Relaxed structures from a DFT study of a Si dangling bond (backed by three Si, a model of the Pb1 centre) near the interface of SiO2 on Si(001)

They can include metastable forms and reference structures, such as a clean host or a free molecule. Learned potentials proposed many of the starting structures, and made any amorphous part.

A reaction's end (H9NO86Si166), relaxed in r2SCAN:
262
Lattice="12.1738 0 0 0 12.1738 0 -0.3008 0.1299 29.8115" pbc="T T T"
O 0.988 8.322 0.001
O 5.991 6.06 0.103
Si 9.414 11.235 0.136
O 3.621 1.608 0.371
Si 5.291 1.715 0.449
Si 2.479 8.947 0.42
O 10.507 10.117 0.516
Si 2.138 0.958 0.592
Si 11.75 7.678 0.647
Si 4.517 5.488 0.651
Si 7.48 6.588 0.676
Si 7.194 10.503 0.708
Si 11.932 3.924 0.774
Si 9.605 3.308 0.92
O 9.886 0.336 0.994
Si 2.322 10.984 1.697
Si 3.55 7.309 1.816
Si 6.128 0.051 1.921
Si 1.07 2.443 2.028
Si 4.902 3.587 1.961
Si 12.124 5.881 2.007
Si 7.252 8.53 1.979
Si 10.95 9.423 1.959
Si 8.428 4.956 2.056
Si 9.657 1.401 2.222
Si 4.187 11.549 3.149
Si 0.541 10.405 3.201
Si 2.981 3.124 3.272
Si 1.797 6.639 3.269
Si 5.341 7.986 3.252
Si 7.803 0.686 3.432
Si 6.627 4.256 3.382
Si 10.263 5.555 3.402
Si 9.077 9.076 3.36
Si 11.548 1.778 3.497
Si 3.561 1.216 4.557
Si 6.002 6.148 4.638
Si 1.151 8.535 4.567
Si 4.765 9.79 4.63
Si 10.874 3.683 4.724
Si 2.398 4.887 4.701
Si 8.453 10.957 4.671
Si -0.04 12.102 4.746
Si 7.213 2.482 4.788
Si 9.677 7.331 4.79
Si 1.799 0.604 6.022
Si 5.344 1.824 6.022
Si 0.549 4.296 6.042
Si 4.213 5.513 6.041
Si 11.546 7.958 6.042
Si 2.952 9.146 5.989
Si 6.606 10.359 6.014
Si 9.062 3.068 6.096
Si 7.807 6.719 6.062
Si 10.267 11.545 6.06
Si 9.677 1.222 7.407
Si 1.157 2.447 7.373
Si 4.787 3.664 7.387
Si 8.433 4.896 7.428
Si -0.05 6.118 7.4
Si 3.582 7.338 7.386
Si 7.214 8.547 7.411
Si 10.889 9.745 7.431
Si 2.371 10.959 7.388
Si 5.996 12.186 7.382
Si 7.83 0.628 8.741
Si 11.506 1.85 8.748
Si 2.968 3.071 8.747
Si 6.605 4.264 8.769
Si 10.284 5.511 8.753
Si 1.769 6.717 8.759
Si 5.4 7.929 8.774
Si 9.049 9.132 8.778
Si 0.542 10.388 8.765
Si 4.184 11.566 8.755
Si -0.066 0.047 10.124
Si 3.571 1.238 10.099
Si 7.24 2.449 10.122
Si 10.906 3.683 10.113
Si 2.384 4.89 10.122
Si 5.994 6.085 10.143
Si 9.647 7.294 10.141
Si 1.133 8.541 10.1
Si 4.793 9.756 10.123
Si 8.441 10.987 10.106
Si 1.755 0.654 11.489
Si 5.399 1.838 11.455
Si 9.07 3.095 11.473
Si 0.575 4.27 11.48
Si 4.177 5.489 11.531
Si 7.823 6.67 11.515
Si 11.487 7.919 11.464
Si 2.957 9.131 11.451
Si 6.617 10.387 11.47
Si 10.265 11.618 11.46
Si 9.686 1.29 12.827
Si -0.027 6.096 12.818
Si 7.195 8.54 12.797
Si 10.837 9.759 12.774
Si 2.34 10.955 12.777
Si 6.001 12.215 12.836
Si 1.194 2.477 12.899
Si 4.814 3.631 12.858
Si 8.453 4.857 12.926
Si 3.538 7.341 12.865
Si 8.996 9.191 14.129
Si 0.504 10.319 14.095
Si 4.146 11.547 14.142
Si 7.834 0.741 14.167
Si 11.502 1.896 14.216
Si 10.362 5.507 14.194
Si 5.38 7.973 14.177
Si 3.057 3.006 14.295
Si 6.585 4.219 14.289
Si 1.741 6.691 14.261
Si 9.726 7.397 15.449
Si 8.374 11.061 15.445
Si -0.096 12.148 15.425
Si 5.982 6.157 15.503
Si 3.596 1.097 15.639
Si 10.931 3.706 15.641
Si 2.51 4.884 15.611
Si 1.054 8.543 15.568
Si 4.78 9.777 15.563
Si 7.157 2.386 15.755
Si 7.949 6.583 16.666
Si 10.284 11.437 16.73
Si 1.777 0.101 16.815
Si 2.832 9.353 16.828
Si 6.447 10.923 16.79
Si 8.898 3.546 16.89
Si 0.686 4.319 16.934
Si 11.255 8.462 16.899
Si 5.545 1.045 17.01
Si 4.309 5.568 17.029
O 8.301 5.056 17.146
O 10.736 9.957 17.271
O 2.327 10.822 17.337
O 0.405 5.78 17.601
H 4.798 4.348 17.741
H 10.04 0.153 17.897
O 7.849 7.612 17.931
O 1.259 0.764 18.211
O 1.041 3.354 18.209
O 3.064 8.424 18.174
O 6.898 10.155 18.186
O 9.249 3.093 18.429
O 11.355 7.845 18.41
Si 4.141 7.301 18.66
Si 11.719 6.343 18.845
Si 7.029 8.671 18.825
O 10.378 5.469 18.994
O 5.533 8.079 18.973
Si 1.582 2.092 19.055
Si 4.613 1.352 19.21
O 3.194 2.184 19.25
Si 9.673 4.148 19.593
O 4.347 12.026 19.818
O 3.707 6.727 20.142
O 5.613 2.155 20.206
O 0.433 6.322 20.177
O 7.827 8.808 20.223
O 8.389 4.635 20.418
O 0.785 1.976 20.462
O 10.759 3.421 20.507
H 2.146 11.008 20.584
O 6.056 5.725 20.785
O 10.582 0.877 21.148
O 7.998 1.498 21.08
H 2.425 7.947 21.09
O 8.688 11.165 21.101
Si 3.473 11.393 21.054
Si 11.534 2.2 21.19
Si 4.698 6.364 21.393
Si 6.549 2.054 21.52
Si 7.265 4.94 21.511
Si 8.12 9.712 21.531
Si 9.095 0.45 21.64
Si 0.55 6.942 21.66
O 4.217 10.105 21.692
O 1.748 8.018 21.771
O 11.341 7.681 22.035
O 6.727 3.541 22.133
O 3.349 0.355 22.209
O 5.069 7.703 22.209
O 3.994 5.254 22.33
O 6.731 9.824 22.341
O 9.221 9.076 22.507
O 5.863 1.096 22.648
O 0.758 5.676 22.647
Si 5.242 9.261 22.6
O 11.777 2.657 22.724
O 7.787 5.878 22.726
Si 4.332 1.151 23.204
O 3.885 2.696 23.166
O 9.965 4.587 23.181
Si 10.411 8.263 23.204
O 9 0.519 23.26
Si 3.863 4.243 23.585
Si 10.985 3.52 23.841
Si 8.959 5.683 23.825
O 9.755 7.06 24.075
Si 1.057 5.305 24.181
O 11.3 9.163 24.224
O 4.982 9.429 24.201
O 2.44 4.503 24.292
O 11.297 0.248 24.413
Si 9.844 0.935 24.563
O 4.23 0.474 24.687
O 10.067 2.526 24.723
O -0.112 4.324 24.742
O 5.031 4.512 24.682
O 1.672 12.008 24.922
O 1.118 6.666 25.034
O 8.372 5.167 25.226
O 4.815 7.052 25.15
Si 5.434 8.511 25.463
O 7.058 8.515 25.633
Si 0.197 12.166 25.576
Si 3.05 12.265 25.725
Si 11.173 9.384 25.832
O 9.123 0.421 25.892
Si 4.941 5.612 25.869
O 9.58 9.44 26.09
O -0.254 10.766 26.285
O 0.292 1.325 26.538
Si 1.096 7.361 26.489
O 2.251 8.497 26.519
O 11.852 8.144 26.642
Si 8.073 9.286 26.643
Si 7.773 5.108 26.716
O 3.28 10.989 26.686
O 2.875 1.357 26.753
O 3.658 5.249 26.762
O 6.275 5.714 26.763
O 7.468 10.785 26.843
O 4.809 8.988 26.886
O 7.568 3.567 27.132
Si 8.359 12.095 27.197
Si 3.304 9.469 27.251
Si 1.508 1.922 27.468
O 1.745 3.535 27.61
O 1.359 6.188 27.593
O 8.749 5.931 27.717
O 7.389 1.075 27.772
Si 2.467 5 27.82
H 4.288 0.918 28.037
O 8.182 8.506 28.05
H 5.73 0.198 28.346
Si 7.392 2.584 28.391
O 9.382 11.686 28.371
N 4.85 0.48 28.766
Si 8.749 7.168 28.798
O 3.02 9.439 28.846
O 1.208 1.198 28.886
H 4.352 11.817 29.052
O 5.999 2.717 29.211
H -0.127 4.256 29.174
O 8.674 2.862 29.318
O 3.161 5.152 29.272
O 10.278 7.438 29.335
H 6.144 10.345 29.265

A reaction's end (H9NO86Si166), relaxed in r2SCAN:
262
Lattice="12.1738 0 0 0 12.1738 0 -0.3008 0.1299 29.8115" pbc="T T T"
O 0.917 8.311 -0.001
O 5.955 6.096 0.106
Si 9.419 11.283 0.144
O 3.822 1.371 0.229
Si 2.411 8.932 0.395
O 10.484 10.122 0.495
Si 2.264 0.921 0.551
Si 4.471 5.561 0.642
Si 11.691 7.674 0.648
H 4.827 9.867 0.597
Si 5.297 1.919 0.714
Si 11.912 3.912 0.733
Si 7.446 6.641 0.672
Si 7.167 10.639 0.667
Si 9.561 3.298 0.893
O 9.975 0.354 1.008
H 4.613 9.619 1.279
Si 2.298 10.979 1.687
Si 3.487 7.333 1.833
Si 7.202 8.619 1.934
Si 10.915 9.44 1.947
Si 6.128 0.108 1.982
Si 1.122 2.441 1.955
Si 8.408 4.982 2.028
Si 12.085 5.866 1.992
Si 4.823 3.746 2.07
Si 9.691 1.417 2.226
Si 5.321 8.001 3.243
Si 0.511 10.426 3.186
Si 4.156 11.579 3.161
Si 2.923 3.149 3.322
Si 1.746 6.639 3.271
Si 9.037 9.11 3.336
Si 6.644 4.295 3.412
Si 10.236 5.559 3.396
Si 7.836 0.711 3.454
Si 11.594 1.805 3.471
Si 3.541 1.232 4.579
Si 1.124 8.555 4.556
Si 4.747 9.807 4.626
Si 10.875 3.694 4.712
Si 2.361 4.922 4.733
Si 5.992 6.184 4.653
Si 8.445 10.973 4.684
Si 12.123 12.122 4.739
Si 7.215 2.501 4.8
Si 9.648 7.355 4.763
Si 1.776 0.62 6.034
Si 5.336 1.845 6.026
Si 4.199 5.535 6.048
Si 11.518 7.979 6.028
Si 2.932 9.161 5.981
Si 6.589 10.377 6.013
Si 9.066 3.087 6.099
Si 0.52 4.316 6.063
Si 7.8 6.745 6.068
Si 10.261 11.566 6.063
Si 9.665 1.237 7.412
Si 1.137 2.463 7.384
Si 4.776 3.683 7.39
Si 8.429 4.917 7.428
Si -0.075 6.146 7.403
Si 3.567 7.36 7.388
Si 7.202 8.569 7.415
Si 10.878 9.762 7.429
Si 2.357 10.971 7.389
Si 5.983 12.202 7.384
Si 7.818 0.643 8.743
Si 2.955 3.084 8.749
Si 11.49 1.864 8.758
Si 6.598 4.281 8.768
Si 10.27 5.531 8.762
Si 1.752 6.734 8.758
Si 5.388 7.946 8.775
Si 9.039 9.151 8.78
Si 0.53 10.399 8.767
Si 4.17 11.579 8.755
Si -0.077 0.058 10.127
Si 3.559 1.251 10.101
Si 7.229 2.465 10.122
Si 10.894 3.7 10.118
Si 2.37 4.905 10.121
Si 5.985 6.101 10.142
Si 9.634 7.313 10.146
Si 1.122 8.555 10.104
Si 4.783 9.772 10.125
Si 8.431 11.003 10.11
Si 1.744 0.665 11.491
Si 5.389 1.85 11.455
Si 9.058 3.108 11.476
Si 0.566 4.282 11.482
Si 4.167 5.501 11.529
Si 7.812 6.684 11.519
Si 11.476 7.932 11.469
Si 2.947 9.143 11.453
Si 6.608 10.4 11.472
Si 10.256 11.629 11.465
Si 9.677 1.301 12.829
Si -0.036 6.106 12.821
Si 7.185 8.553 12.8
Si 10.829 9.771 12.779
Si 2.33 10.965 12.78
Si 5.993 12.227 12.837
Si 1.184 2.487 12.9
Si 4.805 3.643 12.857
Si 8.443 4.869 12.929
Si 3.529 7.353 12.865
Si 8.988 9.2 14.132
Si 0.497 10.327 14.101
Si 4.139 11.554 14.142
Si 7.827 0.75 14.17
Si 11.493 1.903 14.219
Si 10.354 5.513 14.198
Si 5.371 7.982 14.178
Si 3.049 3.014 14.294
Si 6.575 4.229 14.288
Si 1.734 6.701 14.262
Si 9.719 7.404 15.449
Si 8.368 11.069 15.449
Si -0.101 12.156 15.429
Si 5.975 6.166 15.502
Si 3.591 1.104 15.637
Si 10.922 3.71 15.646
Si 2.504 4.892 15.609
Si 1.048 8.549 15.573
Si 4.772 9.785 15.565
Si 7.15 2.395 15.756
Si 7.942 6.593 16.663
Si 10.279 11.443 16.735
Si 1.776 0.108 16.815
Si 2.827 9.357 16.835
Si 6.44 10.93 16.791
Si 8.888 3.555 16.897
Si 0.683 4.322 16.933
Si 11.248 8.467 16.903
Si 5.54 1.052 17.007
Si 4.303 5.574 17.027
O 8.292 5.067 17.146
O 10.73 9.963 17.274
O 2.321 10.827 17.339
O 0.391 5.787 17.587
H 4.793 4.351 17.734
H 10.034 0.158 17.903
O 7.845 7.626 17.924
O 1.266 0.777 18.209
O 1.046 3.366 18.21
O 3.062 8.426 18.18
O 6.886 10.163 18.189
O 9.231 3.101 18.436
O 11.345 7.846 18.412
Si 4.139 7.301 18.663
Si 11.714 6.342 18.841
Si 7.025 8.678 18.826
O 10.375 5.466 18.996
O 5.532 8.078 18.974
Si 1.593 2.103 19.055
Si 4.615 1.351 19.207
O 3.205 2.197 19.247
Si 9.675 4.145 19.603
O 4.334 12.024 19.803
O 3.716 6.71 20.141
O 5.633 2.135 20.199
O 0.443 6.312 20.161
O 7.827 8.813 20.219
O 0.801 1.977 20.462
O 10.772 3.409 20.496
O 8.409 4.634 20.453
H 2.146 10.995 20.587
O 6.075 5.715 20.796
Si 3.477 11.382 21.047
O 10.6 0.865 21.144
O 8.018 1.481 21.086
H 2.418 7.952 21.104
O 8.709 11.149 21.126
Si 11.546 2.191 21.187
Si 4.709 6.348 21.393
Si 6.563 2.029 21.518
Si 7.272 4.922 21.536
Si 8.13 9.696 21.539
Si 9.117 0.438 21.653
Si 0.557 6.905 21.656
O 4.236 10.091 21.661
O 1.73 8.007 21.776
O 6.729 3.516 22.134
O 11.331 7.599 22.051
O 3.362 0.332 22.212
O 5.072 7.691 22.203
O 4.009 5.231 22.324
O 6.742 9.805 22.351
O 9.23 9.033 22.498
O 5.879 1.061 22.636
O 0.803 5.624 22.615
Si 5.246 9.251 22.589
O 11.786 2.648 22.719
O 7.775 5.839 22.775
Si 4.353 1.121 23.207
O 3.912 2.669 23.159
O 9.981 4.583 23.191
Si 10.413 8.22 23.21
O 9.035 0.517 23.272
Si 3.889 4.214 23.577
Si 11.005 3.514 23.841
Si 8.961 5.65 23.861
O 9.739 7.042 24.105
Si 1.09 5.278 24.159
O 11.323 9.134 24.198
O 4.965 9.42 24.186
O 2.471 4.476 24.294
O 11.328 0.249 24.436
Si 9.873 0.935 24.581
O 4.266 0.446 24.686
O 10.094 2.526 24.733
O -0.082 4.311 24.733
O 5.061 4.489 24.67
O 1.141 6.652 24.988
O 1.717 11.983 24.957
O 4.803 7.029 25.11
O 8.406 5.099 25.267
Si 5.426 8.485 25.431
O 7.054 8.485 25.575
Si 0.237 12.154 25.592
Si 4.955 5.6 25.844
Si 11.205 9.363 25.806
Si 3.103 12.267 25.758
O 9.133 0.456 25.911
O 9.611 9.385 26.057
O -0.238 10.745 26.276
Si 1.135 7.364 26.434
O 2.273 8.516 26.408
O 0.331 1.307 26.559
O 11.884 8.124 26.615
Si 8.093 9.255 26.564
O 2.925 1.38 26.736
Si 7.756 5.069 26.739
O 6.29 5.744 26.732
O 7.509 10.759 26.722
O 3.336 10.992 26.722
O 3.695 5.226 26.762
O 4.808 8.94 26.869
O 7.458 3.55 27.19
Si 3.301 9.456 27.227
Si 8.318 12.089 27.171
Si 1.569 1.92 27.456
O 1.758 3.542 27.604
O 1.408 6.208 27.554
O 7.287 1.024 27.731
Si 2.487 4.999 27.799
O 8.726 5.882 27.755
O 8.146 8.483 27.986
Si 7.289 2.501 28.4
O 9.331 11.713 28.369
H 5.993 9.852 28.454
H 5.703 11.468 28.528
Si 8.707 7.166 28.78
O 2.911 9.323 28.788
O 1.281 1.214 28.887
H -0.153 4.291 29.139
N 5.859 10.634 29.078
O 5.893 2.571 29.235
O 3.155 5.156 29.268
O 10.226 7.441 29.332
O 8.559 2.78 29.353

A reaction's end (H9NO86Si166), relaxed in r2SCAN:
262
Lattice="12.1738 0 0 0 12.1738 0 -0.3008 0.1299 29.8115" pbc="T T T"
O 0.966 8.313 0.007
Si 9.414 11.251 0.123
O 3.841 1.351 0.227
O 6.122 5.735 0.301
Si 2.456 8.97 0.368
Si 2.281 0.911 0.531
O 10.46 10.072 0.468
Si 11.74 7.652 0.643
Si 5.305 1.893 0.74
Si 4.521 5.45 0.686
Si 7.553 6.511 0.747
Si 7.178 10.563 0.674
Si 11.939 3.893 0.757
Si 9.6 3.264 0.919
O 9.95 0.284 1.042
Si 2.334 10.971 1.692
Si 3.558 7.322 1.77
Si 7.25 8.545 1.941
Si 10.933 9.417 1.925
Si 6.147 0.06 1.962
Si 1.141 2.408 1.964
Si 12.138 5.853 2.003
Si 4.815 3.671 2.145
Si 8.499 4.915 2.128
Si 9.697 1.377 2.239
Si 1.817 6.632 3.248
Si 5.346 7.988 3.23
Si 0.535 10.401 3.177
Si 4.191 11.54 3.161
Si 9.074 9.078 3.343
Si 2.919 3.094 3.369
Si 6.665 4.257 3.439
Si 10.319 5.532 3.447
Si 7.838 0.677 3.459
Si 11.611 1.768 3.474
Si 1.157 8.53 4.546
Si 3.563 1.183 4.599
Si 6.016 6.164 4.65
Si 4.776 9.78 4.632
Si 10.924 3.655 4.739
Si 2.389 4.909 4.735
Si 8.468 10.944 4.686
Si -0.027 12.089 4.741
Si 7.234 2.465 4.819
Si 9.687 7.334 4.782
Si 1.798 0.581 6.047
Si 5.356 1.813 6.043
Si 11.557 7.961 6.036
Si 2.956 9.137 5.982
Si 6.616 10.35 6.02
Si 9.094 3.059 6.105
Si 0.561 4.295 6.081
Si 4.227 5.514 6.051
Si 7.825 6.725 6.068
Si 10.284 11.541 6.066
Si 9.693 1.212 7.419
Si 1.174 2.437 7.391
Si 4.8 3.662 7.395
Si 8.452 4.895 7.428
Si -0.05 6.126 7.413
Si 3.589 7.338 7.391
Si 7.227 8.546 7.422
Si 10.906 9.742 7.436
Si 2.379 10.939 7.401
Si 6.008 12.174 7.396
Si 7.843 0.623 8.749
Si 11.518 1.845 8.76
Si 2.984 3.063 8.759
Si 6.622 4.261 8.771
Si 10.29 5.514 8.765
Si 1.776 6.716 8.766
Si 5.409 7.926 8.78
Si 9.064 9.132 8.784
Si 0.552 10.379 8.779
Si 4.193 11.555 8.764
Si 3.584 1.23 10.107
Si 7.252 2.446 10.125
Si 10.917 3.682 10.119
Si 2.393 4.886 10.126
Si 6.005 6.082 10.145
Si 1.141 8.536 10.113
Si 4.804 9.751 10.133
Si 8.455 10.984 10.116
Si -0.053 12.216 10.133
Si 9.656 7.296 10.152
Si 1.765 0.651 11.498
Si 5.411 1.834 11.458
Si 9.081 3.092 11.477
Si 0.586 4.267 11.484
Si 4.187 5.486 11.534
Si 7.831 6.67 11.52
Si 11.495 7.917 11.476
Si 2.965 9.128 11.46
Si 6.629 10.385 11.476
Si 10.278 11.617 11.47
Si 9.697 1.289 12.836
Si -0.015 6.091 12.823
Si 7.205 8.54 12.803
Si 10.847 9.76 12.786
Si 2.348 10.952 12.785
Si 6.013 12.214 12.841
Si 1.201 2.475 12.905
Si 4.821 3.626 12.859
Si 8.462 4.855 12.926
Si 3.546 7.338 12.869
Si 9.005 9.191 14.138
Si 0.514 10.32 14.108
Si 4.155 11.55 14.145
Si 7.846 0.737 14.174
Si 11.511 1.898 14.227
Si 10.371 5.502 14.194
Si 5.387 7.975 14.178
Si 3.063 3.006 14.299
Si 6.594 4.213 14.282
Si 1.751 6.689 14.267
Si 9.741 7.391 15.446
Si -0.087 12.15 15.438
Si 5.99 6.151 15.487
Si 8.381 11.059 15.457
Si 3.601 1.098 15.642
Si 2.518 4.883 15.619
Si 1.064 8.54 15.576
Si 4.789 9.781 15.563
Si 10.936 3.71 15.65
Si 7.167 2.386 15.754
Si 7.956 6.576 16.643
Si 10.292 11.434 16.74
Si 1.785 0.106 16.829
Si 2.844 9.358 16.828
Si 6.449 10.929 16.798
Si 8.902 3.545 16.899
Si 0.69 4.327 16.944
Si 11.264 8.456 16.907
Si 5.551 1.058 17.008
Si 4.325 5.57 17.021
O 8.3 5.054 17.143
O 10.745 9.952 17.273
O 2.332 10.822 17.34
O 0.426 5.786 17.622
H 4.816 4.353 17.736
H 10.048 0.146 17.91
O 7.846 7.623 17.887
O 1.274 0.765 18.23
O 1.021 3.35 18.212
O 3.089 8.432 18.172
O 6.887 10.156 18.195
O 9.242 3.095 18.441
O 11.36 7.843 18.419
Si 4.157 7.3 18.652
Si 7.045 8.665 18.814
Si 11.721 6.34 18.859
O 10.381 5.461 18.98
O 5.555 8.06 18.994
Si 1.58 2.102 19.069
Si 4.607 1.378 19.197
O 3.193 2.22 19.246
Si 9.673 4.151 19.603
O 4.322 12.044 19.767
O 3.696 6.698 20.11
O 5.609 2.159 20.206
O 0.408 6.316 20.208
O 7.9 8.786 20.178
O 8.398 4.655 20.43
O 0.787 1.992 20.478
O 10.758 3.428 20.521
H 2.098 11.081 20.549
O 6.038 5.676 20.79
O 7.989 1.449 21.037
Si 3.443 11.416 21.004
H 2.352 7.991 21.111
O 8.763 11.135 21.098
O 10.589 0.883 21.155
Si 11.533 2.208 21.209
Si 4.678 6.339 21.368
Si 6.558 2.026 21.509
Si 7.262 4.92 21.523
Si 8.136 9.698 21.493
Si 9.103 0.438 21.635
O 4.159 10.08 21.575
Si 0.503 6.929 21.696
O 1.694 8.013 21.813
O 6.762 3.505 22.134
O 11.276 7.642 22.061
O 5.064 7.695 22.147
O 3.365 0.367 22.173
O 6.691 9.86 22.182
O 3.946 5.257 22.313
O 9.15 9.035 22.545
Si 5.221 9.269 22.472
O 5.87 1.073 22.636
O 11.753 2.653 22.748
O 0.719 5.671 22.689
O 7.754 5.854 22.754
O 8.96 0.537 23.249
Si 4.339 1.151 23.191
O 3.929 2.71 23.177
O 9.947 4.588 23.208
Si 10.355 8.233 23.236
Si 3.847 4.259 23.584
Si 10.956 3.51 23.868
Si 8.918 5.655 23.863
O 9.697 7.043 24.128
O 4.986 9.473 24.06
Si 1.033 5.282 24.217
O 11.264 9.141 24.228
O 2.417 4.476 24.291
O 11.2 0.25 24.476
Si 9.754 0.946 24.589
O 4.204 0.467 24.661
O 10.012 2.533 24.741
O 5.012 4.623 24.657
O -0.135 4.299 24.775
O 1.605 12.16 24.845
O 1.104 6.627 25.091
O 4.742 7.165 25.219
O 8.33 5.101 25.256
Si 5.376 8.643 25.388
O 6.994 8.569 25.632
Si 0.164 12.209 25.587
Si 2.977 0.222 25.689
Si 11.163 9.398 25.834
O 8.963 0.459 25.889
Si 4.902 5.698 25.866
O 9.565 9.468 26.094
O -0.233 10.769 26.265
Si 1.088 7.389 26.513
O 2.215 8.549 26.469
O 0.253 1.341 26.589
O 2.849 1.541 26.63
Si 8.059 9.277 26.642
Si 7.71 5.07 26.741
O 11.83 8.154 26.654
O 4.691 9.354 26.662
O 3.005 11.157 26.714
O 3.639 5.276 26.759
O 6.252 5.778 26.754
O 7.443 10.751 26.912
O 7.401 3.558 27.204
Si 3.176 9.626 27.187
Si 8.261 12.11 27.225
Si 1.513 1.988 27.442
O 1.684 3.609 27.628
O 8.719 5.85 27.747
O 1.394 6.266 27.664
O 7.262 1.043 27.823
Si 2.469 5.036 27.841
O 8.19 8.43 28.014
Si 7.274 2.534 28.443
H 5.704 7.263 28.406
H 5.388 8.856 28.425
O 9.352 11.763 28.371
Si 8.754 7.112 28.796
N 5.105 7.97 28.81
O 2.865 9.581 28.779
O 1.305 1.24 28.869
H -0.145 4.266 29.159
H 6.082 10.564 29.237
O 5.896 2.621 29.299
O 3.21 5.094 29.285
O 10.283 7.385 29.326
O 8.568 2.834 29.36
H 5.314 8.022 29.796
